Relaxed structures from a DFT study of the reaction SnCl4(g) → SnCl3* + Cl* (dissociative adsorption; the two halves go to neighbouring atoms of two dimers in one row) at whichever two nearby dimer atoms give the lowest path (bare Ge and bare Ge) on clean Ge(001)-2×1

They can include metastable forms and reference structures, such as a clean host or a free molecule. Learned potentials proposed many of the starting structures, and made any amorphous part.

A slab (Ge112H32), relaxed in r2SCAN+rVV10 with the first 64 atoms held:
144
Lattice="16.001 0 0 0 16.001 0 0 0 30" pbc="T T F"
H 2 0.829 6
H 6 0.829 6
H 10.001 0.829 6
H 14.001 0.829 6
H 2 3.171 6
H 6 3.171 6
H 10.001 3.171 6
H 14.001 3.171 6
H 2 4.829 6
H 6 4.829 6
H 10.001 4.829 6
H 14.001 4.829 6
H 2 7.171 6
H 6 7.171 6
H 10.001 7.171 6
H 14.001 7.171 6
H 2 8.83 6
H 6 8.83 6
H 10.001 8.83 6
H 14.001 8.83 6
H 2 11.172 6
H 6 11.172 6
H 10.001 11.172 6
H 14.001 11.172 6
H 2 12.83 6
H 6 12.83 6
H 10.001 12.83 6
H 14.001 12.83 6
H 2 15.172 6
H 6 15.172 6
H 10.001 15.172 6
H 14.001 15.172 6
Ge 2 2 7
Ge 6 2 7
Ge 10.001 2 7
Ge 14.001 2 7
Ge 2 6 7
Ge 6 6 7
Ge 10.001 6 7
Ge 14.001 6 7
Ge 2 10.001 7
Ge 6 10.001 7
Ge 10.001 10.001 7
Ge 14.001 10.001 7
Ge 2 14.001 7
Ge 6 14.001 7
Ge 10.001 14.001 7
Ge 14.001 14.001 7
Ge 0 2 8.414
Ge 4 2 8.414
Ge 8.001 2 8.414
Ge 12.001 2 8.414
Ge 0 6 8.414
Ge 4 6 8.414
Ge 8.001 6 8.414
Ge 12.001 6 8.414
Ge 0 10.001 8.414
Ge 4 10.001 8.414
Ge 8.001 10.001 8.414
Ge 12.001 10.001 8.414
Ge 0 14.001 8.414
Ge 4 14.001 8.414
Ge 8.001 14.001 8.414
Ge 12.001 14.001 8.414
Ge 4.063 0 9.824
Ge 7.989 0 9.826
Ge 12.066 0.001 9.823
Ge 15.988 0 9.825
Ge 4.012 4.002 9.823
Ge 7.935 4 9.824
Ge 12.013 4.001 9.825
Ge 15.936 4.001 9.823
Ge 4.065 8.001 9.824
Ge 7.989 8 9.825
Ge 12.066 8 9.824
Ge 15.989 8.002 9.826
Ge 4.014 12 9.824
Ge 7.937 12 9.823
Ge 12.015 12.001 9.824
Ge 15.936 12.001 9.824
Ge 2.033 0.001 11.145
Ge 1.967 4.002 11.143
Ge 9.967 3.997 11.145
Ge 2.035 8.002 11.142
Ge 10.035 7.998 11.144
Ge 1.966 12.002 11.142
Ge 9.968 11.992 11.14
Ge 10.035 15.996 11.145
Ge 6.031 0.001 11.33
Ge 14.032 0.001 11.33
Ge 5.969 4.001 11.329
Ge 13.97 4 11.33
Ge 6.032 8.001 11.329
Ge 14.032 8.002 11.331
Ge 5.97 12.002 11.329
Ge 13.969 12.002 11.33
Ge 1.999 2.003 12.531
Ge 9.999 1.996 12.535
Ge 2 6.002 12.531
Ge 10 5.998 12.533
Ge 1.999 10.003 12.532
Ge 9.999 9.995 12.535
Ge 1.999 14.001 12.533
Ge 10 13.991 12.527
Ge 5.997 2.002 12.79
Ge 14 2.001 12.789
Ge 5.999 6.001 12.79
Ge 14.001 6 12.79
Ge 6.001 10.002 12.788
Ge 13.999 10.002 12.79
Ge 6.002 14.001 12.79
Ge 14 14.003 12.791
Ge 3.911 1.872 14.127
Ge 11.913 1.876 14.126
Ge 0.086 2.128 14.124
Ge 8.083 2.134 14.131
Ge 0.088 5.869 14.124
Ge 8.087 5.874 14.126
Ge 3.912 6.13 14.128
Ge 11.914 6.136 14.125
Ge 3.915 9.873 14.122
Ge 11.911 9.87 14.128
Ge 0.084 10.129 14.125
Ge 8.086 10.131 14.128
Ge 0.085 13.868 14.131
Ge 8.092 13.874 14.12
Ge 3.915 14.133 14.126
Ge 11.912 14.133 14.124
Ge 8.986 0.006 14.908
Ge 3.012 4.002 14.915
Ge 11.014 4.006 14.91
Ge 0.99 8 14.908
Ge 8.986 8.002 14.917
Ge 3.016 12.002 14.909
Ge 11.013 12.003 14.911
Ge 0.986 15.998 14.913
Ge 3.376 0 15.742
Ge 11.373 0.004 15.736
Ge 0.62 3.999 15.738
Ge 8.624 4.006 15.742
Ge 3.377 8.003 15.736
Ge 11.377 8.001 15.746
Ge 0.625 11.996 15.744
Ge 8.623 12.005 15.737

A slab (Cl4Ge112H32Sn), relaxed in r2SCAN+rVV10 with the first 64 atoms held:
149
Lattice="16.001 0 0 0 16.001 0 0 0 30" pbc="T T F"
H 2 0.829 6
H 6 0.829 6
H 10.001 0.829 6
H 14.001 0.829 6
H 2 3.171 6
H 6 3.171 6
H 10.001 3.171 6
H 14.001 3.171 6
H 2 4.829 6
H 6 4.829 6
H 10.001 4.829 6
H 14.001 4.829 6
H 2 7.171 6
H 6 7.171 6
H 10.001 7.171 6
H 14.001 7.171 6
H 2 8.83 6
H 6 8.83 6
H 10.001 8.83 6
H 14.001 8.83 6
H 2 11.172 6
H 6 11.172 6
H 10.001 11.172 6
H 14.001 11.172 6
H 2 12.83 6
H 6 12.83 6
H 10.001 12.83 6
H 14.001 12.83 6
H 2 15.172 6
H 6 15.172 6
H 10.001 15.172 6
H 14.001 15.172 6
Ge 2 2 7
Ge 6 2 7
Ge 10.001 2 7
Ge 14.001 2 7
Ge 2 6 7
Ge 6 6 7
Ge 10.001 6 7
Ge 14.001 6 7
Ge 2 10.001 7
Ge 6 10.001 7
Ge 10.001 10.001 7
Ge 14.001 10.001 7
Ge 2 14.001 7
Ge 6 14.001 7
Ge 10.001 14.001 7
Ge 14.001 14.001 7
Ge 0 2 8.414
Ge 4 2 8.414
Ge 8.001 2 8.414
Ge 12.001 2 8.414
Ge 0 6 8.414
Ge 4 6 8.414
Ge 8.001 6 8.414
Ge 12.001 6 8.414
Ge 0 10.001 8.414
Ge 4 10.001 8.414
Ge 8.001 10.001 8.414
Ge 12.001 10.001 8.414
Ge 0 14.001 8.414
Ge 4 14.001 8.414
Ge 8.001 14.001 8.414
Ge 12.001 14.001 8.414
Ge 7.979 0.004 9.828
Ge 12.063 0.002 9.826
Ge 4.007 4 9.824
Ge 7.946 3.999 9.819
Ge 12.022 4.001 9.826
Ge 15.939 3.997 9.82
Ge 4.05 8.003 9.817
Ge 7.989 7.998 9.828
Ge 12.058 7.997 9.829
Ge 15.979 8.008 9.814
Ge 4.018 11.997 9.828
Ge 7.948 12.002 9.828
Ge 12.025 12.006 9.825
Ge 15.949 11.998 9.828
Ge 4.046 15.998 9.821
Ge 15.99 15.997 9.821
Ge 10.029 0.006 11.148
Ge 1.962 3.977 11.145
Ge 9.978 4.028 11.145
Ge 2.014 7.996 11.132
Ge 9.986 12.01 11.146
Ge 10.032 8.015 11.162
Ge 1.977 11.985 11.16
Ge 2.021 15.998 11.156
Ge 5.979 3.993 11.313
Ge 13.977 4.003 11.332
Ge 6.017 8.01 11.31
Ge 14.032 8.011 11.324
Ge 5.978 11.998 11.33
Ge 13.982 12 11.333
Ge 6.011 15.991 11.32
Ge 14.036 15.992 11.324
Ge 2.019 1.985 12.547
Ge 9.994 2.028 12.524
Ge 1.971 5.998 12.49
Ge 9.996 10.024 12.534
Ge 2 13.989 12.538
Ge 10.009 14.015 12.545
Ge 9.963 6.004 12.559
Ge 2.019 9.973 12.551
Ge 5.961 6.003 12.745
Ge 5.929 1.99 12.771
Ge 14.037 1.99 12.778
Ge 14.016 6.015 12.783
Ge 6.035 9.998 12.791
Ge 14.001 10.003 12.8
Ge 5.991 13.998 12.792
Ge 14.014 13.998 12.797
Ge 3.855 6.048 14.02
Ge 11.937 1.838 14.093
Ge 3.873 1.898 14.148
Ge 8.031 1.969 14.063
Ge 0.104 2.144 14.136
Ge 0.1 5.835 14.122
Ge 8.028 6.078 14.099
Ge 11.925 6.201 14.112
Ge 3.954 9.887 14.13
Ge 11.908 9.867 14.131
Ge 0.101 10.134 14.142
Ge 8.13 10.114 14.104
Ge 8.075 13.829 14.131
Ge 0.099 13.876 14.14
Ge 3.91 14.136 14.136
Ge 11.924 14.113 14.135
Ge 1.005 0.011 14.911
Ge 11.246 4.017 14.913
Ge 0.944 7.98 14.939
Ge 3.023 12.003 14.935
Ge 10.996 11.99 14.912
Ge 9.019 15.92 14.943
Ge 3.109 4.004 15.193
Ge 8.744 4.015 15.214
Ge 8.888 8.081 15.272
Ge 3.395 7.938 15.595
Ge 3.386 0.007 15.749
Ge 8.61 11.969 15.742
Ge 11.415 15.998 15.745
Ge 0.601 3.998 15.784
Ge 11.41 8.02 15.792
Ge 0.63 12.002 15.755
Sn 5.558 6.504 17.033
Cl 8.212 4.023 17.347
Cl 4.048 4.159 17.292
Cl 7.919 8.233 17.316
Cl 5.128 6.962 19.32

A slab (Cl4Ge112H35Sn, net moment 1 μB), relaxed in r2SCAN+rVV10 with the first 64 atoms held:
152
Lattice="16.001 0 0 0 16.001 0 0 0 30" pbc="T T F"
H 2 0.829 6
H 6 0.829 6
H 10.001 0.829 6
H 14.001 0.829 6
H 2 3.171 6
H 6 3.171 6
H 10.001 3.171 6
H 14.001 3.171 6
H 2 4.829 6
H 6 4.829 6
H 10.001 4.829 6
H 14.001 4.829 6
H 2 7.171 6
H 6 7.171 6
H 10.001 7.171 6
H 14.001 7.171 6
H 2 8.83 6
H 6 8.83 6
H 10.001 8.83 6
H 14.001 8.83 6
H 2 11.172 6
H 6 11.172 6
H 10.001 11.172 6
H 14.001 11.172 6
H 2 12.83 6
H 6 12.83 6
H 10.001 12.83 6
H 14.001 12.83 6
H 2 15.172 6
H 6 15.172 6
H 10.001 15.172 6
H 14.001 15.172 6
Ge 2 2 7
Ge 6 2 7
Ge 10.001 2 7
Ge 14.001 2 7
Ge 2 6 7
Ge 6 6 7
Ge 10.001 6 7
Ge 14.001 6 7
Ge 2 10.001 7
Ge 6 10.001 7
Ge 10.001 10.001 7
Ge 14.001 10.001 7
Ge 2 14.001 7
Ge 6 14.001 7
Ge 10.001 14.001 7
Ge 14.001 14.001 7
Ge 0 2 8.414
Ge 4 2 8.414
Ge 8.001 2 8.414
Ge 12.001 2 8.414
Ge 0 6 8.414
Ge 4 6 8.414
Ge 8.001 6 8.414
Ge 12.001 6 8.414
Ge 0 10.001 8.414
Ge 4 10.001 8.414
Ge 8.001 10.001 8.414
Ge 12.001 10.001 8.414
Ge 0 14.001 8.414
Ge 4 14.001 8.414
Ge 8.001 14.001 8.414
Ge 12.001 14.001 8.414
Ge 4.049 0.005 9.816
Ge 7.981 0.003 9.817
Ge 12.053 0.007 9.822
Ge 15.98 0.003 9.825
Ge 4.022 4 9.833
Ge 7.955 3.999 9.838
Ge 12.006 3.996 9.833
Ge 15.941 4 9.822
Ge 4.052 7.999 9.823
Ge 7.979 8 9.824
Ge 12.036 8 9.837
Ge 15.979 8.001 9.832
Ge 4.01 11.998 9.815
Ge 7.958 11.999 9.816
Ge 12.046 11.996 9.803
Ge 15.957 12 9.817
Ge 2.023 0.011 11.144
Ge 10.018 0.043 11.14
Ge 1.969 4.005 11.146
Ge 1.978 12.003 11.15
Ge 10.012 11.981 11.107
Ge 9.978 3.995 11.187
Ge 2.026 8.002 11.153
Ge 10 7.969 11.174
Ge 6.017 0.027 11.308
Ge 14.018 0.012 11.331
Ge 5.984 4.005 11.343
Ge 13.975 4.002 11.323
Ge 6.021 7.975 11.323
Ge 14.011 7.993 11.336
Ge 5.977 11.991 11.297
Ge 13.996 11.997 11.316
Ge 10.079 14.001 12.422
Ge 1.997 2.007 12.541
Ge 2.001 6.001 12.544
Ge 2.005 10.005 12.544
Ge 10.019 10.005 12.504
Ge 2.012 14.011 12.524
Ge 9.985 2.001 12.592
Ge 9.981 5.979 12.58
Ge 5.948 14.002 12.719
Ge 6.011 2.003 12.809
Ge 13.995 2.009 12.797
Ge 6.026 5.996 12.822
Ge 13.991 5.992 12.799
Ge 5.958 9.996 12.755
Ge 14.026 10.004 12.785
Ge 14.048 13.999 12.769
Ge 8.122 13.998 13.868
Ge 8.077 9.939 14.022
Ge 11.925 14.016 14.034
Ge 3.914 1.875 14.128
Ge 0.081 2.137 14.134
Ge 11.9 2.074 14.128
Ge 0.081 5.867 14.133
Ge 11.894 5.94 14.118
Ge 3.92 6.129 14.133
Ge 3.911 9.866 14.143
Ge 11.904 9.975 14.068
Ge 0.101 10.134 14.146
Ge 0.116 13.872 14.135
Ge 3.908 14.139 14.12
Ge 8.082 2.196 14.183
Ge 8.113 5.828 14.172
Ge 0.999 0.011 14.914
Ge 3.012 4.004 14.925
Ge 0.991 7.993 14.919
Ge 3.049 12.006 14.943
Ge 8.793 -0.001 15.093
Ge 8.836 12.01 15.105
Ge 11.295 0.005 15.302
Ge 8.768 7.945 15.271
Ge 11.275 7.979 15.332
Ge 11.331 12.013 15.301
Ge 11.128 4.008 15.454
Ge 3.394 0.003 15.747
Ge 0.616 4.002 15.752
Ge 3.383 7.993 15.757
Ge 0.638 12.006 15.77
Ge 8.547 4.01 15.879
H 11.751 8.035 16.792
H 11.71 12.042 16.79
H 11.677 15.922 16.788
Cl 8.022 8.209 17.322
Cl 7.981 15.366 17.303
Cl 5.359 12.732 17.429
Sn 7.718 12.805 17.378
Cl 8.321 12.595 19.615

A slab (Cl4Ge112H32Sn), relaxed in r2SCAN+rVV10 with the first 64 atoms held:
149
Lattice="16.001 0 0 0 16.001 0 0 0 30" pbc="T T F"
H 2 0.829 6
H 6 0.829 6
H 10.001 0.829 6
H 14.001 0.829 6
H 2 3.171 6
H 6 3.171 6
H 10.001 3.171 6
H 14.001 3.171 6
H 2 4.829 6
H 6 4.829 6
H 10.001 4.829 6
H 14.001 4.829 6
H 2 7.171 6
H 6 7.171 6
H 10.001 7.171 6
H 14.001 7.171 6
H 2 8.83 6
H 6 8.83 6
H 10.001 8.83 6
H 14.001 8.83 6
H 2 11.172 6
H 6 11.172 6
H 10.001 11.172 6
H 14.001 11.172 6
H 2 12.83 6
H 6 12.83 6
H 10.001 12.83 6
H 14.001 12.83 6
H 2 15.172 6
H 6 15.172 6
H 10.001 15.172 6
H 14.001 15.172 6
Ge 2 2 7
Ge 6 2 7
Ge 10.001 2 7
Ge 14.001 2 7
Ge 2 6 7
Ge 6 6 7
Ge 10.001 6 7
Ge 14.001 6 7
Ge 2 10.001 7
Ge 6 10.001 7
Ge 10.001 10.001 7
Ge 14.001 10.001 7
Ge 2 14.001 7
Ge 6 14.001 7
Ge 10.001 14.001 7
Ge 14.001 14.001 7
Ge 0 2 8.414
Ge 4 2 8.414
Ge 8.001 2 8.414
Ge 12.001 2 8.414
Ge 0 6 8.414
Ge 4 6 8.414
Ge 8.001 6 8.414
Ge 12.001 6 8.414
Ge 0 10.001 8.414
Ge 4 10.001 8.414
Ge 8.001 10.001 8.414
Ge 12.001 10.001 8.414
Ge 0 14.001 8.414
Ge 4 14.001 8.414
Ge 8.001 14.001 8.414
Ge 12.001 14.001 8.414
Ge 4.047 0.006 9.813
Ge 7.981 0.001 9.82
Ge 12.07 0.005 9.816
Ge 15.986 0.003 9.82
Ge 4.017 3.999 9.833
Ge 7.946 3.999 9.838
Ge 12.003 3.996 9.835
Ge 15.933 4 9.827
Ge 4.054 7.997 9.821
Ge 7.985 8.007 9.834
Ge 12.057 8.005 9.834
Ge 15.987 8 9.827
Ge 4.006 11.998 9.816
Ge 7.949 11.999 9.818
Ge 12.043 11.994 9.807
Ge 15.946 11.999 9.822
Ge 2.022 0.011 11.143
Ge 10.037 0.043 11.125
Ge 1.964 4.004 11.147
Ge 1.971 12.001 11.149
Ge 10.007 11.984 11.109
Ge 9.971 4 11.181
Ge 2.028 8.001 11.152
Ge 10.029 7.985 11.173
Ge 6.01 0.029 11.305
Ge 14.033 0.011 11.326
Ge 5.976 4.003 11.346
Ge 13.962 3.998 11.335
Ge 6.017 7.974 11.325
Ge 14.029 7.985 11.333
Ge 5.97 11.99 11.304
Ge 13.982 11.994 11.331
Ge 10.053 13.999 12.43
Ge 1.987 2.005 12.54
Ge 1.991 6.001 12.544
Ge 1.998 10.003 12.543
Ge 9.983 10.033 12.545
Ge 2.001 14.01 12.523
Ge 9.965 1.993 12.58
Ge 9.962 5.995 12.571
Ge 5.931 14.011 12.717
Ge 5.992 1.999 12.811
Ge 13.977 1.999 12.803
Ge 6.007 5.995 12.825
Ge 13.974 5.991 12.806
Ge 5.944 9.989 12.757
Ge 14.015 9.989 12.791
Ge 14.027 14.005 12.775
Ge 8.091 14.042 13.873
Ge 3.899 1.87 14.134
Ge 0.071 2.13 14.133
Ge 0.07 5.867 14.134
Ge 3.906 6.131 14.138
Ge 11.883 6.12 14.147
Ge 11.924 9.774 14.128
Ge 3.899 9.862 14.142
Ge 8.036 9.883 14.056
Ge 0.093 10.127 14.142
Ge 0.102 13.871 14.131
Ge 3.895 14.14 14.117
Ge 11.922 14.182 14.076
Ge 11.89 1.853 14.156
Ge 8.07 2.109 14.173
Ge 8.098 5.894 14.16
Ge 0.991 0.005 14.914
Ge 3.003 4.002 14.924
Ge 10.97 3.987 14.914
Ge 0.987 7.99 14.921
Ge 3.048 12.005 14.945
Ge 11.28 11.985 14.898
Ge 8.772 12.003 15.038
Ge 8.905 15.975 15.14
Ge 8.851 7.944 15.337
Ge 0.611 3.998 15.748
Ge 8.6 4 15.752
Ge 3.378 7.995 15.764
Ge 11.388 7.969 15.805
Ge 0.627 12.004 15.767
Ge 3.384 15.997 15.753
Ge 11.401 15.971 15.787
Cl 7.841 8.169 17.289
Cl 5.347 12.573 17.345
Cl 7.8 15.35 17.269
Sn 7.707 12.799 17.356
Cl 8.254 12.596 19.611

A slab (Cl4Ge112H32Sn), relaxed in r2SCAN+rVV10 with the first 64 atoms held:
149
Lattice="16.001 0 0 0 16.001 0 0 0 30" pbc="T T F"
H 2 0.829 6
H 6 0.829 6
H 10.001 0.829 6
H 14.001 0.829 6
H 2 3.171 6
H 6 3.171 6
H 10.001 3.171 6
H 14.001 3.171 6
H 2 4.829 6
H 6 4.829 6
H 10.001 4.829 6
H 14.001 4.829 6
H 2 7.171 6
H 6 7.171 6
H 10.001 7.171 6
H 14.001 7.171 6
H 2 8.83 6
H 6 8.83 6
H 10.001 8.83 6
H 14.001 8.83 6
H 2 11.172 6
H 6 11.172 6
H 10.001 11.172 6
H 14.001 11.172 6
H 2 12.83 6
H 6 12.83 6
H 10.001 12.83 6
H 14.001 12.83 6
H 2 15.172 6
H 6 15.172 6
H 10.001 15.172 6
H 14.001 15.172 6
Ge 2 2 7
Ge 6 2 7
Ge 10.001 2 7
Ge 14.001 2 7
Ge 2 6 7
Ge 6 6 7
Ge 10.001 6 7
Ge 14.001 6 7
Ge 2 10.001 7
Ge 6 10.001 7
Ge 10.001 10.001 7
Ge 14.001 10.001 7
Ge 2 14.001 7
Ge 6 14.001 7
Ge 10.001 14.001 7
Ge 14.001 14.001 7
Ge 0 2 8.414
Ge 4 2 8.414
Ge 8.001 2 8.414
Ge 12.001 2 8.414
Ge 0 6 8.414
Ge 4 6 8.414
Ge 8.001 6 8.414
Ge 12.001 6 8.414
Ge 0 10.001 8.414
Ge 4 10.001 8.414
Ge 8.001 10.001 8.414
Ge 12.001 10.001 8.414
Ge 0 14.001 8.414
Ge 4 14.001 8.414
Ge 8.001 14.001 8.414
Ge 12.001 14.001 8.414
Ge 4.041 0.005 9.816
Ge 7.992 0.006 9.82
Ge 12.069 0.006 9.827
Ge 15.97 0.002 9.829
Ge 4.014 3.998 9.825
Ge 7.947 4 9.835
Ge 12.012 3.996 9.833
Ge 15.944 3.996 9.819
Ge 4.042 8 9.823
Ge 7.968 8.002 9.816
Ge 12.053 8.004 9.833
Ge 15.982 8.004 9.832
Ge 4.003 12 9.81
Ge 7.968 11.992 9.827
Ge 12.056 11.991 9.814
Ge 15.952 12.003 9.821
Ge 2.011 0.01 11.142
Ge 10.037 0.013 11.139
Ge 1.969 4.005 11.146
Ge 10.004 7.994 11.143
Ge 10.03 11.986 11.131
Ge 9.978 3.968 11.181
Ge 2.019 8.017 11.165
Ge 1.974 12.01 11.151
Ge 6.017 0.026 11.293
Ge 5.971 3.993 11.332
Ge 13.979 3.972 11.323
Ge 6.013 7.984 11.317
Ge 14.019 8.022 11.345
Ge 5.97 12.002 11.282
Ge 14 12.029 11.338
Ge 14.022 15.98 11.358
Ge 1.985 2.009 12.537
Ge 1.995 6.004 12.535
Ge 9.93 6.004 12.529
Ge 9.997 9.978 12.548
Ge 2.001 14.018 12.523
Ge 10.119 13.994 12.46
Ge 9.961 1.975 12.602
Ge 2.014 10.019 12.554
Ge 5.94 10.009 12.734
Ge 5.958 14.012 12.701
Ge 5.986 1.995 12.799
Ge 13.985 1.986 12.815
Ge 5.977 5.989 12.792
Ge 14.052 5.987 12.754
Ge 14.046 10.033 12.808
Ge 13.977 13.995 12.858
Ge 8.123 14.005 13.845
Ge 8.024 10.03 14.034
Ge 3.9 1.87 14.128
Ge 0.082 2.125 14.144
Ge 8.059 5.838 14.126
Ge 0.1 5.874 14.148
Ge 11.949 5.943 14.056
Ge 3.9 6.134 14.133
Ge 3.911 9.888 14.127
Ge 11.943 10.231 14.135
Ge 3.907 14.159 14.064
Ge 11.902 1.783 14.185
Ge 8.051 2.075 14.179
Ge 0.127 10.177 14.178
Ge 0.113 13.855 14.151
Ge 11.854 14.011 14.181
Ge 10.91 3.888 14.925
Ge 3.01 4 14.924
Ge 1.003 8.018 14.909
Ge 11.155 8.066 14.908
Ge 1.012 15.996 14.906
Ge 3.197 12.044 15.057
Ge 8.92 12.051 15.106
Ge 8.881 15.936 15.134
Ge 8.651 7.974 15.203
Ge 3.392 8.013 15.743
Ge 3.404 15.989 15.731
Ge 0.619 3.996 15.758
Ge 8.542 3.986 15.762
Ge 0.697 12.033 15.838
Ge 11.426 12.083 15.78
Ge 11.38 15.906 15.808
Cl 7.506 15.29 17.144
Cl 4.89 12.368 17.169
Sn 7.342 12.734 17.211
Cl 8.214 8.144 17.343
Cl 7.579 12.579 19.527

A slab (Cl4Ge112H32Sn), relaxed in r2SCAN+rVV10 with the first 64 atoms held:
149
Lattice="16.001 0 0 0 16.001 0 0 0 30" pbc="T T F"
H 2 0.829 6
H 6 0.829 6
H 10.001 0.829 6
H 14.001 0.829 6
H 2 3.171 6
H 6 3.171 6
H 10.001 3.171 6
H 14.001 3.171 6
H 2 4.829 6
H 6 4.829 6
H 10.001 4.829 6
H 14.001 4.829 6
H 2 7.171 6
H 6 7.171 6
H 10.001 7.171 6
H 14.001 7.171 6
H 2 8.83 6
H 6 8.83 6
H 10.001 8.83 6
H 14.001 8.83 6
H 2 11.172 6
H 6 11.172 6
H 10.001 11.172 6
H 14.001 11.172 6
H 2 12.83 6
H 6 12.83 6
H 10.001 12.83 6
H 14.001 12.83 6
H 2 15.172 6
H 6 15.172 6
H 10.001 15.172 6
H 14.001 15.172 6
Ge 2 2 7
Ge 6 2 7
Ge 10.001 2 7
Ge 14.001 2 7
Ge 2 6 7
Ge 6 6 7
Ge 10.001 6 7
Ge 14.001 6 7
Ge 2 10.001 7
Ge 6 10.001 7
Ge 10.001 10.001 7
Ge 14.001 10.001 7
Ge 2 14.001 7
Ge 6 14.001 7
Ge 10.001 14.001 7
Ge 14.001 14.001 7
Ge 0 2 8.414
Ge 4 2 8.414
Ge 8.001 2 8.414
Ge 12.001 2 8.414
Ge 0 6 8.414
Ge 4 6 8.414
Ge 8.001 6 8.414
Ge 12.001 6 8.414
Ge 0 10.001 8.414
Ge 4 10.001 8.414
Ge 8.001 10.001 8.414
Ge 12.001 10.001 8.414
Ge 0 14.001 8.414
Ge 4 14.001 8.414
Ge 8.001 14.001 8.414
Ge 12.001 14.001 8.414
Ge 7.971 0.001 9.825
Ge 12.057 0.005 9.832
Ge 15.987 -0.002 9.818
Ge 4.005 4 9.826
Ge 7.941 3.998 9.821
Ge 12.045 3.998 9.811
Ge 15.961 3.998 9.821
Ge 4.042 8.003 9.821
Ge 7.965 8.004 9.822
Ge 12.06 7.995 9.829
Ge 15.998 8.004 9.82
Ge 4.025 12.002 9.827
Ge 7.945 11.999 9.837
Ge 12.021 12.005 9.83
Ge 15.956 12.001 9.825
Ge 4.041 15.997 9.815
Ge 2.02 0.003 11.15
Ge 9.995 4.005 11.106
Ge 10.006 8.032 11.135
Ge 1.988 11.998 11.15
Ge 10.009 0 11.155
Ge 1.976 4.021 11.17
Ge 2.027 8.005 11.163
Ge 9.981 11.997 11.165
Ge 5.971 4.009 11.322
Ge 13.997 3.996 11.322
Ge 6.005 8.023 11.323
Ge 14.041 8.006 11.314
Ge 5.978 11.978 11.348
Ge 13.984 11.997 11.325
Ge 6.005 15.97 11.313
Ge 14.034 15.991 11.325
Ge 1.993 2.003 12.536
Ge 10.069 2.036 12.526
Ge 10.005 5.994 12.475
Ge 1.997 10.013 12.537
Ge 2.003 14.005 12.531
Ge 1.963 6.012 12.564
Ge 9.994 10.003 12.562
Ge 10.011 14.007 12.564
Ge 5.913 1.982 12.742
Ge 14.034 1.986 12.777
Ge 5.913 6.017 12.771
Ge 14.047 6.005 12.76
Ge 5.994 9.987 12.841
Ge 14.041 10.002 12.783
Ge 5.973 13.986 12.802
Ge 14.023 13.993 12.789
Ge 8.018 1.882 14.039
Ge 8.047 6.076 14.03
Ge 11.916 6.123 13.985
Ge 11.953 1.824 14.114
Ge 0.094 2.136 14.143
Ge 11.954 9.879 14.112
Ge 0.126 10.112 14.102
Ge 8.13 10.072 14.144
Ge 8.061 13.787 14.149
Ge 0.099 13.861 14.136
Ge 3.89 14.118 14.146
Ge 11.939 14.095 14.139
Ge 3.878 1.87 14.154
Ge 0.093 5.921 14.156
Ge 3.863 6.171 14.172
Ge 3.889 9.839 14.162
Ge 8.894 3.968 14.848
Ge 2.987 4.019 14.916
Ge 2.984 11.978 14.912
Ge 11.009 11.975 14.942
Ge 9.086 15.853 14.924
Ge 0.984 15.998 14.925
Ge 11.388 3.997 15.113
Ge 0.831 8.036 15.219
Ge 8.888 8.02 15.332
Ge 11.443 7.945 15.612
Ge 0.598 4.021 15.744
Ge 0.601 11.977 15.736
Ge 3.352 8.014 15.843
Ge 8.624 11.938 15.765
Ge 3.375 15.99 15.764
Ge 11.457 15.981 15.762
Sn 13.517 6.588 17.131
Cl 11.63 4.173 17.333
Cl 7.941 7.897 17.3
Cl 15.754 8.253 17.263
Cl 12.962 7.174 19.363
